Relaxed surfaces of N3Hf6Ag2Hg4 (C2/m)

Miller indices refer to the conventional cell with roughly a = 5.6 Å, b = 9.8 Å, c = 9.4 Å, beta = 90.1°. A slab's termination, or an adsorbate's site, needn't be the most stable one. Unless it was free, the lattice is the bulk crystal's, which may come from another functional.

A (001) slab (2 Ag, 6 Hf, 4 Hg and 3 N atoms), relaxed in RPBE:
15
Lattice="5.7149 0 0 -2.8574 4.9367 0 0 0 22.2037" pbc="T T F"
Hg 4.76 1.641 7.431
Hg 1.903 3.296 7.431
Ag 1.914 0 7.56
Hf 3.816 0 9.874
Hf 0.949 1.651 9.864
Hf 3.806 3.286 9.864
N 0 0 11.102
N 2.857 1.638 11.102
N 0 3.299 11.102
Hf 1.899 0 12.329
Hf -0.949 1.651 12.339
Hf 1.909 3.286 12.339
Ag 3.801 0 14.643
Hg 0.955 1.641 14.773
Hg -1.903 3.296 14.773

A (001) slab with O added as an adsorbate (6 Ag, 18 Hf, 12 Hg, 9 N and 1 O atoms), relaxed in RPBE with the first 27 atoms held:
46
Lattice="0 9.8734 0 -8.5723 4.9367 0 0 0 22.2037" pbc="T T F"
Hg -0.955 1.641 6.181
Hg -3.812 3.296 6.181
Hg -3.812 6.577 6.181
Hg -6.669 8.233 6.181
Hg -0.955 8.233 6.181
Hg -6.669 11.514 6.181
Ag -6.659 4.937 6.31
Ag -0.944 4.937 6.31
Ag -3.801 9.873 6.31
Hf -1.909 3.286 8.614
Hf -4.757 4.937 8.624
Hf -7.624 6.588 8.614
Hf -1.909 6.588 8.614
Hf -4.766 8.222 8.614
Hf -7.614 9.873 8.624
Hf -1.899 9.873 8.624
Hf -4.766 11.524 8.614
Hf -7.624 13.159 8.614
N 0 0 9.852
N -5.715 3.299 9.852
N 0 3.299 9.852
N -2.857 4.937 9.852
N -5.715 6.575 9.852
N 0 6.575 9.852
N -2.857 8.235 9.852
N -5.715 9.873 9.852
N -2.857 11.511 9.852
Hf -0.955 8.235 11.044
Hf -0.943 1.645 11.095
Hf -3.814 3.299 11.099
Hf -6.668 4.934 11.127
Hf -0.947 4.93 11.057
Hf -3.805 6.583 11.135
Hf -6.673 8.24 11.119
Hf -3.813 9.868 11.086
Hf -6.664 11.512 11.065
Ag -4.759 4.907 13.418
Ag -1.943 9.917 13.381
Ag -7.681 9.968 13.4
Hg -1.95 3.198 13.511
Hg -7.635 6.612 13.534
Hg -1.911 6.597 13.451
Hg -4.784 8.278 13.534
Hg -4.665 11.498 13.515
Hg -7.631 13.18 13.454
O -0.063 6.681 14.727

A (001) slab with O added as an adsorbate (6 Ag, 18 Hf, 12 Hg, 9 N and 1 O atoms), relaxed in RPBE with the first 27 atoms held:
46
Lattice="0 9.8734 0 -8.5723 4.9367 0 0 0 22.2037" pbc="T T F"
Hg -0.955 1.641 6.181
Hg -3.812 3.296 6.181
Hg -3.812 6.577 6.181
Hg -6.669 8.233 6.181
Hg -0.955 8.233 6.181
Hg -6.669 11.514 6.181
Ag -6.659 4.937 6.31
Ag -0.944 4.937 6.31
Ag -3.801 9.873 6.31
Hf -1.909 3.286 8.614
Hf -4.757 4.937 8.624
Hf -7.624 6.588 8.614
Hf -1.909 6.588 8.614
Hf -4.766 8.222 8.614
Hf -7.614 9.873 8.624
Hf -1.899 9.873 8.624
Hf -4.766 11.524 8.614
Hf -7.624 13.159 8.614
N 0 0 9.852
N -5.715 3.299 9.852
N 0 3.299 9.852
N -2.857 4.937 9.852
N -5.715 6.575 9.852
N 0 6.575 9.852
N -2.857 8.235 9.852
N -5.715 9.873 9.852
N -2.857 11.511 9.852
Hf -6.659 4.937 11.03
Hf -0.948 1.65 11.097
Hf -3.818 3.301 11.099
Hf -0.955 4.937 11.073
Hf -3.818 6.572 11.099
Hf -6.671 8.227 11.105
Hf -0.948 8.224 11.097
Hf -3.808 9.873 11.095
Hf -6.671 11.519 11.105
Ag -4.888 4.937 13.413
Ag -7.662 9.873 13.393
Ag -1.972 9.873 13.378
Hg -1.95 3.356 13.513
Hg -1.95 6.518 13.513
Hg -7.584 6.57 13.451
Hg -4.719 8.259 13.514
Hg -4.719 11.488 13.514
Hg -7.584 13.176 13.451
O -6.812 4.937 14.783
